Relaxed structures: P63mc BeO(10-10) on Fm-3m K2PdCl6(111)

7 cells of BeO(10-10) on 2 of K2PdCl6(111), with [2-423] along [10-1]; the film is strained by +2.0% and −4.4% in the plane and +0.9% along its normal. The learned potential PET-MAD placed the film on the substrate, for up to three pairs of terminations. DFT then relaxed up to 6 Å on each side of the interface, with the rest of the substrate held and the rest of the film rigid, and the same atoms of each slab alone.

The interface (98 Be, 48 Cl, 16 K, 98 O and 8 Pd atoms), relaxed in r2SCAN+rVV10:
268
Lattice="6.8025 0 0 0 11.7823 0 0 0 50.4" pbc="T T F"
Cl 1.654 0.953 6.775
Cl 5.155 0.95 6.778
Cl 3.404 3.986 6.774
Cl 1.754 6.841 6.778
Cl 5.055 6.844 6.775
Cl 0.003 9.877 6.774
K 0.006 3.923 6.981
K 3.407 9.814 6.981
Pd 3.408 5.889 8.101
Pd 0.006 11.78 8.101
Cl 0.003 1.878 9.47
Cl 1.779 4.946 9.468
Cl 5.037 4.949 9.472
Cl 3.404 7.77 9.47
Cl 1.635 10.84 9.472
Cl 5.18 10.837 9.468
K 3.406 1.963 9.554
K 0.005 7.855 9.554
K 0 0 12.336
K 3.401 5.891 12.336
Cl 3.401 0.068 12.384
Cl 1.76 2.912 12.384
Cl 5.043 2.912 12.384
Cl 0 5.959 12.384
Cl 1.642 8.803 12.384
Cl 5.161 8.803 12.384
Pd 3.401 1.964 13.724
Pd 0 7.855 13.724
Cl 1.76 1.016 15.065
Cl 5.043 1.016 15.065
K 0 3.927 15.113
Cl 3.401 3.859 15.065
Cl 1.642 6.907 15.065
Cl 5.161 6.907 15.065
Cl 0 9.75 15.065
K 3.401 9.819 15.113
Cl 0 2.032 17.938
K 3.401 1.964 17.89
Cl 1.642 4.875 17.938
Cl 5.161 4.875 17.938
K 0 7.855 17.89
Cl 3.401 7.923 17.938
Cl 1.76 10.766 17.938
Cl 5.043 10.766 17.938
Pd 0 3.927 19.279
Pd 3.401 9.819 19.279
Cl 1.642 2.98 20.619
Cl 5.161 2.98 20.619
Cl 0 5.823 20.619
Cl 1.76 8.871 20.619
Cl 5.043 8.871 20.619
Cl 3.401 11.714 20.619
K 0 0 20.667
K 3.401 5.891 20.667
Cl 1.554 0.952 23.371
Cl 1.925 6.902 23.353
K 3.381 9.822 23.369
K -0.001 3.926 23.464
Cl 6.623 9.946 23.465
Cl 5.104 1.054 23.629
Cl 3.336 3.974 23.663
Cl 5.182 6.689 23.695
Pd 0.028 0.04 24.839
Pd 3.321 5.935 24.92
Cl 1.773 10.8 25.918
Cl 1.454 5.212 26.049
Cl 3.296 7.939 26.088
K 6.602 8.127 26.133
K 3.513 1.815 26.195
Cl 0.23 1.883 26.245
Cl 5.262 10.937 26.362
Cl 4.756 4.864 26.501
O 4.185 1.159 28.788
O 5.194 7.866 28.801
O 0.334 9.531 28.797
O 2.272 11.242 28.841
Be 5.177 0.011 28.937
O 6.123 2.846 28.852
O 1.262 4.515 28.877
Be 4.202 5.069 28.904
O 3.209 6.206 28.856
Be 0.304 1.707 28.968
Be 2.232 3.408 29.091
Be 6.139 6.738 29.095
Be 1.31 8.429 29.083
Be 3.237 10.12 29.054
O 6.602 0.325 29.515
Be 2.847 0.744 29.504
O 1.739 2.006 29.541
Be 4.775 2.432 29.503
O 3.684 3.699 29.542
Be 6.711 4.118 29.522
Be 1.88 5.794 29.517
Be 3.826 7.466 29.487
Be 5.774 9.154 29.483
O 4.679 10.427 29.546
Be 0.9 10.842 29.458
O 5.617 5.373 29.58
O 0.778 7.057 29.576
O 2.74 8.744 29.577
O 3.21 0.328 31.134
O 5.144 2.005 31.132
O 4.184 7.064 31.143
O 6.125 8.743 31.132
O 1.262 10.423 31.131
Be 6.226 0.761 31.152
Be 1.358 2.444 31.179
O 0.286 3.688 31.154
Be 3.315 4.139 31.17
O 2.234 5.375 31.156
Be 5.242 5.805 31.177
Be 0.397 7.496 31.196
Be 2.346 9.186 31.19
Be 4.295 10.869 31.17
O 0.77 1.164 31.933
Be 3.814 1.587 31.923
O 2.715 2.851 31.934
Be 5.754 3.264 31.926
O 4.658 4.53 31.946
Be 0.899 4.95 31.93
O 6.601 6.218 31.944
Be 2.85 6.636 31.924
O 1.749 7.906 31.946
Be 4.79 8.32 31.923
O 3.696 9.593 31.942
Be 6.733 10.005 31.919
O 5.638 11.271 31.935
Be 1.871 11.683 31.916
O 4.175 1.171 33.476
Be 0.407 1.592 33.492
O 6.119 2.854 33.476
Be 2.351 3.275 33.492
O 1.26 4.537 33.476
Be 4.294 4.958 33.492
O 3.203 6.221 33.476
Be 6.238 6.641 33.492
O 5.147 7.904 33.476
Be 1.379 8.325 33.492
O 0.288 9.587 33.476
Be 3.323 10.008 33.492
O 2.232 11.27 33.476
Be 5.266 11.691 33.492
O 6.605 0.329 34.298
Be 2.837 0.75 34.281
O 1.746 2.012 34.298
Be 4.78 2.433 34.281
O 3.69 3.695 34.298
Be 6.724 4.117 34.281
O 5.633 5.378 34.298
Be 1.865 5.8 34.281
O 0.774 7.062 34.298
Be 3.809 7.483 34.281
O 2.718 8.745 34.298
Be 5.752 9.166 34.281
O 4.661 10.428 34.298
Be 0.893 10.849 34.281
O 3.203 0.329 35.825
Be 6.238 0.75 35.841
O 5.147 2.013 35.825
Be 1.379 2.433 35.841
O 0.288 3.696 35.825
Be 3.323 4.117 35.841
O 2.232 5.379 35.825
Be 5.266 5.8 35.841
O 4.175 7.062 35.825
Be 0.407 7.483 35.841
O 6.119 8.745 35.825
Be 2.351 9.166 35.841
O 1.26 10.428 35.825
Be 4.294 10.849 35.841
O 0.774 1.171 36.647
Be 3.809 1.592 36.63
O 2.718 2.854 36.647
Be 5.752 3.275 36.63
O 4.661 4.537 36.647
Be 0.893 4.958 36.63
O 6.605 6.22 36.647
Be 2.837 6.641 36.63
O 1.746 7.903 36.647
Be 4.78 8.325 36.63
O 3.69 9.586 36.647
Be 6.724 10.008 36.63
O 5.633 11.27 36.647
Be 1.865 11.691 36.63
O 4.175 1.171 38.174
Be 0.407 1.592 38.19
O 6.119 2.854 38.174
Be 2.351 3.275 38.19
O 1.26 4.537 38.174
Be 4.294 4.958 38.19
O 3.203 6.221 38.174
Be 6.238 6.641 38.19
O 5.147 7.904 38.174
Be 1.379 8.325 38.19
O 0.288 9.587 38.174
Be 3.323 10.008 38.19
O 2.232 11.27 38.174
Be 5.266 11.691 38.19
O 6.605 0.329 38.995
Be 2.837 0.75 38.979
O 1.746 2.012 38.995
Be 4.78 2.433 38.979
O 3.69 3.695 38.995
Be 6.724 4.117 38.979
O 5.633 5.378 38.995
Be 1.865 5.8 38.979
O 0.774 7.062 38.995
Be 3.809 7.483 38.979
O 2.718 8.745 38.995
Be 5.752 9.166 38.979
O 4.661 10.428 38.995
Be 0.893 10.849 38.979
O 3.207 0.325 40.523
Be 6.246 0.743 40.545
O 5.151 2.008 40.523
Be 1.387 2.426 40.545
O 0.292 3.691 40.523
Be 3.33 4.109 40.545
O 2.236 5.374 40.523
Be 5.274 5.792 40.545
O 4.179 7.058 40.523
Be 0.415 7.475 40.545
O 6.123 8.741 40.523
Be 2.358 9.159 40.545
O 1.264 10.424 40.523
Be 4.302 10.842 40.545
O 0.778 1.165 41.328
Be 3.798 1.606 41.28
O 2.721 2.848 41.328
Be 5.741 3.29 41.28
O 4.665 4.531 41.328
Be 0.882 4.973 41.28
O 6.609 6.214 41.328
Be 2.826 6.656 41.28
O 1.75 7.898 41.328
Be 4.77 8.339 41.28
O 3.693 9.581 41.328
Be 6.713 10.022 41.28
O 5.637 11.264 41.328
Be 1.854 11.705 41.28
O 4.178 1.166 42.9
O 6.121 2.849 42.9
O 1.263 4.533 42.9
O 3.206 6.216 42.9
O 5.15 7.899 42.9
O 0.291 9.582 42.9
O 2.234 11.265 42.9
Be 0.415 1.586 42.977
Be 2.359 3.269 42.977
Be 4.302 4.952 42.977
Be 6.246 6.635 42.977
Be 1.387 8.318 42.977
Be 3.331 10.002 42.977
Be 5.274 11.685 42.977
Be 2.733 0.871 43.403
Be 4.677 2.554 43.403
Be 6.62 4.237 43.403
Be 1.762 5.92 43.403
Be 3.705 7.604 43.403
Be 5.649 9.287 43.403
Be 0.79 10.97 43.403
O 6.626 0.306 43.644
O 1.767 1.989 43.644
O 3.71 3.672 43.644
O 5.654 5.356 43.644
O 0.795 7.039 43.644
O 2.739 8.722 43.644
O 4.682 10.405 43.644

The strained slab of P63mc BeO(10-10) alone (98 Be and 98 O atoms), relaxed in r2SCAN+rVV10:
196
Lattice="6.8025 0 0 0 11.7823 0 0 0 28" pbc="T T F"
O 4.187 1.152 6.584
O 6.131 2.835 6.584
O 1.272 4.519 6.584
O 3.215 6.202 6.584
O 5.159 7.885 6.584
O 0.3 9.568 6.584
O 2.244 11.251 6.584
Be 5.154 0.036 6.812
Be 0.295 1.719 6.812
Be 2.239 3.402 6.812
Be 4.182 5.085 6.812
Be 6.126 6.769 6.812
Be 1.267 8.452 6.812
Be 3.21 10.135 6.812
Be 2.835 0.75 7.241
Be 4.778 2.433 7.241
Be 6.722 4.117 7.241
Be 1.863 5.8 7.241
Be 3.806 7.483 7.241
Be 5.75 9.166 7.241
Be 0.891 10.849 7.241
O 6.597 0.334 7.321
O 1.738 2.017 7.321
O 3.681 3.7 7.321
O 5.625 5.383 7.321
O 0.766 7.066 7.321
O 2.71 8.75 7.321
O 4.653 10.433 7.321
O 3.201 0.328 8.903
Be 6.22 0.769 8.945
O 5.144 2.011 8.903
Be 1.361 2.452 8.945
O 0.285 3.695 8.903
Be 3.305 4.135 8.945
O 2.229 5.378 8.903
Be 5.248 5.818 8.945
O 4.172 7.061 8.903
Be 0.389 7.501 8.945
O 6.116 8.744 8.903
Be 2.333 9.185 8.945
O 1.257 10.427 8.903
Be 4.276 10.868 8.945
O 0.769 1.172 9.705
Be 3.811 1.587 9.683
O 2.712 2.855 9.705
Be 5.754 3.271 9.683
O 4.656 4.538 9.705
Be 0.895 4.954 9.683
O 6.599 6.222 9.705
Be 2.839 6.637 9.683
O 1.741 7.905 9.705
Be 4.783 8.32 9.683
O 3.684 9.588 9.705
Be 6.726 10.003 9.683
O 5.628 11.271 9.705
Be 1.867 11.686 9.683
O 4.17 1.174 11.239
O 6.113 2.857 11.239
O 1.254 4.54 11.239
O 3.198 6.224 11.239
O 5.141 7.907 11.239
O 0.282 9.59 11.239
O 2.226 11.273 11.239
Be 0.402 1.595 11.255
Be 2.345 3.278 11.255
Be 4.289 4.961 11.255
Be 6.232 6.644 11.255
Be 1.374 8.328 11.255
Be 3.317 10.011 11.255
Be 5.261 11.694 11.255
Be 2.831 0.753 12.044
Be 4.775 2.437 12.044
Be 6.718 4.12 12.044
Be 1.86 5.803 12.044
Be 3.803 7.486 12.044
Be 5.747 9.169 12.044
Be 0.888 10.852 12.044
O 6.599 0.332 12.06
O 1.74 2.015 12.06
O 3.684 3.698 12.06
O 5.628 5.381 12.06
O 0.769 7.065 12.06
O 2.712 8.748 12.06
O 4.656 10.431 12.06
O 3.198 0.332 13.588
Be 6.232 0.753 13.604
O 5.141 2.016 13.588
Be 1.374 2.437 13.604
O 0.282 3.699 13.588
Be 3.317 4.12 13.604
O 2.226 5.382 13.588
Be 5.261 5.803 13.604
O 4.17 7.065 13.588
Be 0.402 7.486 13.604
O 6.113 8.748 13.588
Be 2.345 9.169 13.604
O 1.254 10.431 13.588
Be 4.289 10.852 13.604
O 0.769 1.174 14.409
Be 3.803 1.595 14.393
O 2.712 2.857 14.409
Be 5.747 3.278 14.393
O 4.656 4.54 14.409
Be 0.888 4.961 14.393
O 6.599 6.223 14.409
Be 2.831 6.644 14.393
O 1.74 7.906 14.409
Be 4.775 8.328 14.393
O 3.684 9.589 14.409
Be 6.718 10.011 14.393
O 5.628 11.273 14.409
Be 1.86 11.694 14.393
O 4.17 1.174 15.936
O 6.113 2.857 15.936
O 1.254 4.54 15.936
O 3.198 6.224 15.936
O 5.141 7.907 15.936
O 0.282 9.59 15.936
O 2.226 11.273 15.936
Be 0.402 1.595 15.953
Be 2.345 3.278 15.953
Be 4.289 4.961 15.953
Be 6.232 6.644 15.953
Be 1.374 8.328 15.953
Be 3.317 10.011 15.953
Be 5.261 11.694 15.953
Be 2.831 0.753 16.741
Be 4.775 2.437 16.741
Be 6.718 4.12 16.741
Be 1.86 5.803 16.741
Be 3.803 7.486 16.741
Be 5.747 9.169 16.741
Be 0.888 10.852 16.741
O 6.599 0.332 16.758
O 1.74 2.015 16.758
O 3.684 3.698 16.758
O 5.628 5.381 16.758
O 0.769 7.065 16.758
O 2.712 8.748 16.758
O 4.656 10.431 16.758
O 3.202 0.328 18.286
Be 6.24 0.746 18.308
O 5.146 2.011 18.286
Be 1.381 2.429 18.308
O 0.287 3.694 18.286
Be 3.325 4.112 18.308
O 2.23 5.378 18.286
Be 5.268 5.795 18.308
O 4.174 7.061 18.286
Be 0.409 7.478 18.308
O 6.117 8.744 18.286
Be 2.353 9.162 18.308
O 1.258 10.427 18.286
Be 4.296 10.845 18.308
Be 3.792 1.609 19.043
Be 5.736 3.293 19.043
Be 0.877 4.976 19.043
Be 2.82 6.659 19.043
Be 4.764 8.342 19.043
Be 6.708 10.025 19.043
Be 1.849 11.709 19.043
O 0.772 1.168 19.091
O 2.716 2.851 19.091
O 4.66 4.534 19.091
O 6.603 6.218 19.091
O 1.744 7.901 19.091
O 3.688 9.584 19.091
O 5.631 11.267 19.091
O 4.172 1.169 20.663
Be 0.41 1.589 20.74
O 6.116 2.853 20.663
Be 2.353 3.272 20.74
O 1.257 4.536 20.663
Be 4.297 4.955 20.74
O 3.201 6.219 20.663
Be 6.241 6.638 20.74
O 5.144 7.902 20.663
Be 1.382 8.321 20.74
O 0.285 9.585 20.663
Be 3.325 10.005 20.74
O 2.229 11.268 20.663
Be 5.269 11.688 20.74
Be 2.728 0.874 21.166
Be 4.671 2.557 21.166
Be 6.615 4.24 21.166
Be 1.756 5.923 21.166
Be 3.7 7.607 21.166
Be 5.643 9.29 21.166
Be 0.784 10.973 21.166
O 6.62 0.309 21.407
O 1.761 1.992 21.407
O 3.705 3.676 21.407
O 5.648 5.359 21.407
O 0.789 7.042 21.407
O 2.733 8.725 21.407
O 4.676 10.408 21.407
